Relaxed point defects in SrCu2O2 (I41/amd)

Each is one defect in a periodic cell, named by the atoms that it adds and removes. Nearby atoms may have rearranged, and its site needn't be the most stable one. Unless it was free, the lattice is the bulk crystal's, which may come from another functional.

One Cu vacancy (Cu31O32Sr16), relaxed in r2SCAN:
79
Lattice="-10.9167 0 0 0 -10.9167 0 16.3751 16.3751 9.7962" pbc="T T T"
Cu -8.188 -8.188 0
Cu -2.729 -8.188 0
Cu -8.188 -2.729 0
Cu -2.729 -2.729 0
Cu -8.187 -0.001 0.007
Cu -2.73 -0.001 0.007
O -8.179 -6.82 1.219
O -2.738 -6.82 1.219
Sr 0 -6.805 1.193
O 0 -4.134 1.174
O -8.183 -1.368 1.224
O -2.733 -1.368 1.224
Sr 0 -1.373 1.169
O 0 1.398 1.168
Sr -5.458 -6.819 1.261
O -5.458 -4.087 1.298
Sr -5.458 -1.37 1.281
O -5.458 1.378 1.269
Cu -1.351 -4.11 2.419
Cu 1.351 -4.11 2.419
Cu -1.362 1.384 2.383
Cu 1.362 1.384 2.383
Cu -4.086 -4.089 2.51
Cu 4.086 -4.089 2.51
Cu -4.078 1.358 2.475
Cu 4.078 1.358 2.475
O 0 -1.566 3.527
O -2.686 -4.119 3.681
O 2.686 -4.119 3.681
O 5.458 -1.35 3.68
Sr -2.543 -1.335 3.684
Sr 2.543 -1.335 3.684
O -2.674 1.355 3.656
O 2.674 1.355 3.656
Sr -2.713 4.084 3.675
O 0 4.098 3.66
Sr 2.713 4.084 3.675
O 5.458 4.079 3.696
Cu 0 -2.815 4.819
Cu 5.458 -2.717 4.876
Cu 5.458 0 4.898
Cu 5.458 2.717 4.92
Cu 0 5.458 4.898
Cu 5.458 5.458 4.898
Cu 0 2.815 4.977
Sr 2.543 1.335 6.112
Sr 8.374 1.335 6.112
O 5.458 1.35 6.116
O 2.686 4.119 6.115
O 8.231 4.119 6.115
O 0 6.819 6.136
Sr 2.713 6.832 6.122
O 5.458 6.838 6.101
Sr 8.203 6.832 6.122
O 2.674 9.562 6.14
O 8.243 9.562 6.14
O 0 1.566 6.269
Cu 4.086 4.089 7.286
Cu 6.83 4.089 7.286
Cu 4.078 9.559 7.322
Cu 6.839 9.559 7.322
Cu 9.566 4.11 7.377
Cu 12.268 4.11 7.377
Cu 9.555 9.533 7.413
Cu 12.279 9.533 7.413
O 5.458 4.087 8.498
Sr 5.458 6.819 8.535
O 5.458 9.538 8.528
Sr 5.458 12.287 8.515
O 10.917 4.134 8.622
O 8.179 6.82 8.577
Sr 10.917 6.805 8.603
O 13.655 6.82 8.577
O 10.917 9.519 8.628
O 8.183 12.285 8.572
Sr 10.917 12.289 8.628
O 13.65 12.285 8.572
Cu 8.187 10.918 9.79
Cu 13.647 10.918 9.79
